Relaxed structures from a DFT study of the reaction Sb (adatom) + Si (top layer) → Sb (top layer) + Si (adatom) (incorporation of an adatom) on clean Si(001)-2×1

They can include metastable forms and reference structures, such as a clean host or a free molecule. Learned potentials proposed many of the starting structures, and made any amorphous part.

A slab (H32SbSi112, net moment 1 μB), relaxed in r2SCAN+rVV10 with the first 64 atoms held:
145
Lattice="15.3748 0 0 0 15.3748 0 0 0 25" pbc="T T F"
H 1.922 0.789 6
H 5.766 0.789 6
H 9.609 0.789 6
H 13.453 0.789 6
H 1.922 3.055 6
H 5.766 3.055 6
H 9.609 3.055 6
H 13.453 3.055 6
H 1.922 4.633 6
H 5.766 4.633 6
H 9.609 4.633 6
H 13.453 4.633 6
H 1.922 6.899 6
H 5.766 6.899 6
H 9.609 6.899 6
H 13.453 6.899 6
H 1.922 8.476 6
H 5.766 8.476 6
H 9.609 8.476 6
H 13.453 8.476 6
H 1.922 10.742 6
H 5.766 10.742 6
H 9.609 10.742 6
H 13.453 10.742 6
H 1.922 12.32 6
H 5.766 12.32 6
H 9.609 12.32 6
H 13.453 12.32 6
H 1.922 14.586 6
H 5.766 14.586 6
H 9.609 14.586 6
H 13.453 14.586 6
Si 1.922 1.922 6.968
Si 5.766 1.922 6.968
Si 9.609 1.922 6.968
Si 13.453 1.922 6.968
Si 1.922 5.766 6.968
Si 5.766 5.766 6.968
Si 9.609 5.766 6.968
Si 13.453 5.766 6.968
Si 1.922 9.609 6.968
Si 5.766 9.609 6.968
Si 9.609 9.609 6.968
Si 13.453 9.609 6.968
Si 1.922 13.453 6.968
Si 5.766 13.453 6.968
Si 9.609 13.453 6.968
Si 13.453 13.453 6.968
Si 0 1.922 8.327
Si 3.844 1.922 8.327
Si 7.687 1.922 8.327
Si 11.531 1.922 8.327
Si 0 5.766 8.327
Si 3.844 5.766 8.327
Si 7.687 5.766 8.327
Si 11.531 5.766 8.327
Si 0 9.609 8.327
Si 3.844 9.609 8.327
Si 7.687 9.609 8.327
Si 11.531 9.609 8.327
Si 0 13.453 8.327
Si 3.844 13.453 8.327
Si 7.687 13.453 8.327
Si 11.531 13.453 8.327
Si 0.003 0.011 9.664
Si 3.902 0.001 9.673
Si 7.669 0.002 9.682
Si 11.586 -0.001 9.676
Si 3.863 3.844 9.681
Si 7.646 3.838 9.703
Si 11.543 3.838 9.696
Si 15.312 3.842 9.682
Si 3.904 7.686 9.681
Si 7.675 7.691 9.696
Si 11.581 7.69 9.692
Si 15.344 7.693 9.698
Si 3.855 11.528 9.677
Si 7.631 11.529 9.691
Si 11.537 11.535 9.687
Si 15.328 11.522 9.661
Si 1.954 0 10.94
Si 1.894 3.847 10.936
Si 1.948 7.691 10.941
Si 1.89 11.527 10.937
Si 9.634 15.352 10.946
Si 9.599 3.832 11.004
Si 9.639 7.709 10.976
Si 9.58 11.509 10.976
Si 13.5 0.033 11.087
Si 5.738 3.848 11.138
Si 13.424 3.844 11.143
Si 5.785 7.683 11.141
Si 5.725 11.514 11.126
Si 13.447 11.51 11.089
Si 5.781 15.371 11.123
Si 13.456 7.714 11.164
Si 1.923 1.925 12.261
Si 9.639 1.864 12.318
Si 1.921 5.767 12.264
Si 9.59 5.784 12.296
Si 1.915 9.611 12.273
Si 9.604 9.614 12.335
Si 9.536 13.446 12.287
Si 1.902 13.451 12.261
Si 13.526 13.463 12.404
Si 5.736 1.917 12.528
Si 13.463 5.771 12.544
Si 5.765 9.602 12.545
Si 5.709 13.445 12.508
Si 13.471 1.915 12.551
Si 5.768 5.761 12.557
Si 13.423 9.65 12.582
Si 11.507 13.469 13.565
Si 3.726 1.809 13.806
Si 0.117 2.036 13.8
Si 7.754 1.981 13.784
Si 0.111 5.663 13.801
Si 7.804 5.696 13.796
Si 11.437 5.832 13.796
Si 3.736 5.871 13.8
Si 3.738 9.502 13.8
Si 0.094 9.734 13.805
Si 7.786 9.705 13.784
Si 0.08 13.347 13.791
Si 7.687 13.273 13.79
Si 3.71 13.55 13.788
Si 11.477 1.794 13.868
Si 11.398 9.752 13.885
Si 2.85 3.844 14.537
Si 0.979 7.702 14.536
Si 2.834 11.522 14.532
Si 8.489 15.295 14.512
Si 0.976 15.37 14.524
Si 10.525 3.819 14.568
Si 10.79 7.755 14.992
Si 10.533 11.709 15.003
Si 10.787 15.213 15.055
Si 8.298 3.82 15.166
Si 0.625 3.848 15.266
Si 3.204 7.688 15.252
Si 0.605 11.545 15.265
Si 8.156 11.509 15.275
Si 3.2 15.361 15.256
Sb 8.184 7.701 15.43
Si 11.983 13.327 15.908

A slab (H32SbSi112, net moment 1 μB), relaxed in r2SCAN+rVV10 with the first 64 atoms held:
145
Lattice="15.3748 0 0 0 15.3748 0 0 0 25" pbc="T T F"
H 1.922 0.789 6
H 5.766 0.789 6
H 9.609 0.789 6
H 13.453 0.789 6
H 1.922 3.055 6
H 5.766 3.055 6
H 9.609 3.055 6
H 13.453 3.055 6
H 1.922 4.633 6
H 5.766 4.633 6
H 9.609 4.633 6
H 13.453 4.633 6
H 1.922 6.899 6
H 5.766 6.899 6
H 9.609 6.899 6
H 13.453 6.899 6
H 1.922 8.476 6
H 5.766 8.476 6
H 9.609 8.476 6
H 13.453 8.476 6
H 1.922 10.742 6
H 5.766 10.742 6
H 9.609 10.742 6
H 13.453 10.742 6
H 1.922 12.32 6
H 5.766 12.32 6
H 9.609 12.32 6
H 13.453 12.32 6
H 1.922 14.586 6
H 5.766 14.586 6
H 9.609 14.586 6
H 13.453 14.586 6
Si 1.922 1.922 6.968
Si 5.766 1.922 6.968
Si 9.609 1.922 6.968
Si 13.453 1.922 6.968
Si 1.922 5.766 6.968
Si 5.766 5.766 6.968
Si 9.609 5.766 6.968
Si 13.453 5.766 6.968
Si 1.922 9.609 6.968
Si 5.766 9.609 6.968
Si 9.609 9.609 6.968
Si 13.453 9.609 6.968
Si 1.922 13.453 6.968
Si 5.766 13.453 6.968
Si 9.609 13.453 6.968
Si 13.453 13.453 6.968
Si 0 1.922 8.327
Si 3.844 1.922 8.327
Si 7.687 1.922 8.327
Si 11.531 1.922 8.327
Si 0 5.766 8.327
Si 3.844 5.766 8.327
Si 7.687 5.766 8.327
Si 11.531 5.766 8.327
Si 0 9.609 8.327
Si 3.844 9.609 8.327
Si 7.687 9.609 8.327
Si 11.531 9.609 8.327
Si 0 13.453 8.327
Si 3.844 13.453 8.327
Si 7.687 13.453 8.327
Si 11.531 13.453 8.327
Si 3.856 0.002 9.682
Si 7.626 0.002 9.687
Si 11.537 0.004 9.684
Si 15.325 0.011 9.663
Si 3.9 3.841 9.676
Si 7.688 3.843 9.706
Si 11.582 3.842 9.698
Si 15.344 3.837 9.694
Si 3.863 7.686 9.679
Si 7.644 7.694 9.695
Si 11.561 7.69 9.68
Si 15.313 7.689 9.683
Si 0 11.521 9.664
Si 3.901 11.531 9.674
Si 7.667 11.524 9.689
Si 11.571 11.529 9.687
Si 1.888 0 10.939
Si 1.947 3.836 10.938
Si 1.895 7.685 10.937
Si 1.952 11.534 10.94
Si 9.574 0.013 10.96
Si 9.65 3.823 11.009
Si 9.614 7.716 10.961
Si 9.62 11.547 10.977
Si 5.727 0.001 11.134
Si 13.444 0.031 11.091
Si 5.784 3.829 11.128
Si 5.739 7.688 11.134
Si 13.425 7.688 11.146
Si 5.778 11.54 11.128
Si 13.496 11.512 11.082
Si 13.463 3.811 11.164
Si 1.911 1.919 12.271
Si 1.918 5.761 12.258
Si 9.62 5.802 12.281
Si 1.918 9.607 12.259
Si 9.618 9.624 12.319
Si 1.899 13.454 12.271
Si 9.515 13.472 12.285
Si 9.63 1.897 12.356
Si 13.509 13.456 12.401
Si 5.755 1.919 12.548
Si 5.73 5.755 12.524
Si 13.467 5.754 12.539
Si 5.729 9.614 12.529
Si 13.468 9.627 12.539
Si 5.736 13.457 12.537
Si 13.412 1.885 12.6
Si 11.483 13.46 13.551
Si 7.769 5.747 13.737
Si 7.761 9.64 13.749
Si 7.754 1.745 13.83
Si 0.091 1.797 13.806
Si 3.728 2.024 13.802
Si 11.456 5.627 13.813
Si 3.722 5.653 13.804
Si 0.111 5.861 13.798
Si 0.111 9.501 13.794
Si 3.72 9.727 13.807
Si 3.718 13.351 13.791
Si 0.064 13.56 13.792
Si 7.733 13.567 13.804
Si 11.394 1.835 13.923
Si 11.472 9.783 13.856
Si 2.832 -0.001 14.534
Si 8.66 3.744 14.526
Si 0.982 3.824 14.537
Si 2.843 7.69 14.53
Si 0.966 11.543 14.527
Si 10.733 7.693 14.584
Si 8.345 11.589 14.874
Si 10.703 11.72 15.05
Si 10.581 15.209 15.015
Si 10.874 3.79 15.218
Si 3.207 3.837 15.262
Si 0.619 7.683 15.255
Si 3.191 11.546 15.26
Si 8.202 15.331 15.311
Si 0.602 15.359 15.262
Sb 8.253 7.678 15.43
Si 11.995 13.523 15.891

A slab (H32SbSi112, net moment 1 μB), relaxed in r2SCAN+rVV10 with the first 64 atoms held:
145
Lattice="15.3748 0 0 0 15.3748 0 0 0 25" pbc="T T F"
H 1.922 0.789 6
H 5.766 0.789 6
H 9.609 0.789 6
H 13.453 0.789 6
H 1.922 3.055 6
H 5.766 3.055 6
H 9.609 3.055 6
H 13.453 3.055 6
H 1.922 4.633 6
H 5.766 4.633 6
H 9.609 4.633 6
H 13.453 4.633 6
H 1.922 6.899 6
H 5.766 6.899 6
H 9.609 6.899 6
H 13.453 6.899 6
H 1.922 8.476 6
H 5.766 8.476 6
H 9.609 8.476 6
H 13.453 8.476 6
H 1.922 10.742 6
H 5.766 10.742 6
H 9.609 10.742 6
H 13.453 10.742 6
H 1.922 12.32 6
H 5.766 12.32 6
H 9.609 12.32 6
H 13.453 12.32 6
H 1.922 14.586 6
H 5.766 14.586 6
H 9.609 14.586 6
H 13.453 14.586 6
Si 1.922 1.922 6.968
Si 5.766 1.922 6.968
Si 9.609 1.922 6.968
Si 13.453 1.922 6.968
Si 1.922 5.766 6.968
Si 5.766 5.766 6.968
Si 9.609 5.766 6.968
Si 13.453 5.766 6.968
Si 1.922 9.609 6.968
Si 5.766 9.609 6.968
Si 9.609 9.609 6.968
Si 13.453 9.609 6.968
Si 1.922 13.453 6.968
Si 5.766 13.453 6.968
Si 9.609 13.453 6.968
Si 13.453 13.453 6.968
Si 0 1.922 8.327
Si 3.844 1.922 8.327
Si 7.687 1.922 8.327
Si 11.531 1.922 8.327
Si 0 5.766 8.327
Si 3.844 5.766 8.327
Si 7.687 5.766 8.327
Si 11.531 5.766 8.327
Si 0 9.609 8.327
Si 3.844 9.609 8.327
Si 7.687 9.609 8.327
Si 11.531 9.609 8.327
Si 0 13.453 8.327
Si 3.844 13.453 8.327
Si 7.687 13.453 8.327
Si 11.531 13.453 8.327
Si 7.628 0.002 9.676
Si 3.883 3.848 9.698
Si 7.67 3.842 9.689
Si 11.588 3.846 9.696
Si 15.357 3.846 9.692
Si 3.872 7.683 9.682
Si 7.644 7.683 9.675
Si 11.55 7.677 9.66
Si 15.332 7.687 9.681
Si 3.893 11.535 9.681
Si 7.675 11.535 9.681
Si 11.563 11.543 9.668
Si 15.356 11.535 9.677
Si 3.847 15.369 9.698
Si 11.559 15.372 9.694
Si 15.321 15.37 9.693
Si 9.581 0.001 10.936
Si 9.602 7.685 10.93
Si 1.929 3.863 10.987
Si 9.631 3.85 10.965
Si 1.914 7.678 10.953
Si 1.941 11.537 10.951
Si 9.628 11.527 10.962
Si 1.885 15.349 10.987
Si 5.743 0.009 11.13
Si 5.786 3.834 11.136
Si 5.762 7.674 11.123
Si 13.422 7.66 11.095
Si 5.794 11.545 11.118
Si 13.451 11.57 11.087
Si 13.486 3.846 11.153
Si 13.442 15.364 11.162
Si 1.997 9.608 12.248
Si 1.912 1.919 12.285
Si 9.605 1.915 12.275
Si 1.926 5.795 12.334
Si 9.648 5.789 12.272
Si 9.666 9.587 12.264
Si 1.873 13.416 12.331
Si 9.609 13.462 12.274
Si 13.386 9.621 12.394
Si 5.761 5.754 12.538
Si 5.816 9.614 12.491
Si 5.798 13.465 12.531
Si 5.767 1.917 12.557
Si 13.461 1.92 12.561
Si 13.459 5.775 12.561
Si 13.474 13.437 12.58
Si 0.04 9.62 13.537
Si 7.808 5.788 13.745
Si 3.817 9.603 13.736
Si 7.831 9.592 13.733
Si 0.107 1.819 13.828
Si 7.792 1.787 13.817
Si 3.734 2.019 13.807
Si 11.428 2.013 13.804
Si 3.75 5.687 13.817
Si 11.43 5.692 13.794
Si 11.457 9.686 13.773
Si 3.774 13.423 13.773
Si 11.432 13.358 13.801
Si 7.801 13.594 13.82
Si 0.087 5.895 13.875
Si 0.106 13.426 13.905
Si 8.714 3.792 14.516
Si 8.733 11.589 14.506
Si 2.818 0.015 14.557
Si 1.01 3.852 14.572
Si 10.536 15.371 14.55
Si 3.188 7.685 14.894
Si 10.955 7.698 14.9
Si 3.116 11.493 14.91
Si 0.831 7.863 15.025
Si 0.754 11.392 15.014
Si 3.231 3.846 15.229
Si 10.921 3.848 15.219
Si 10.944 11.518 15.21
Si 8.311 0.004 15.3
Si 0.61 15.346 15.25
Sb 8.36 7.696 15.455
Si 14.853 9.593 15.892
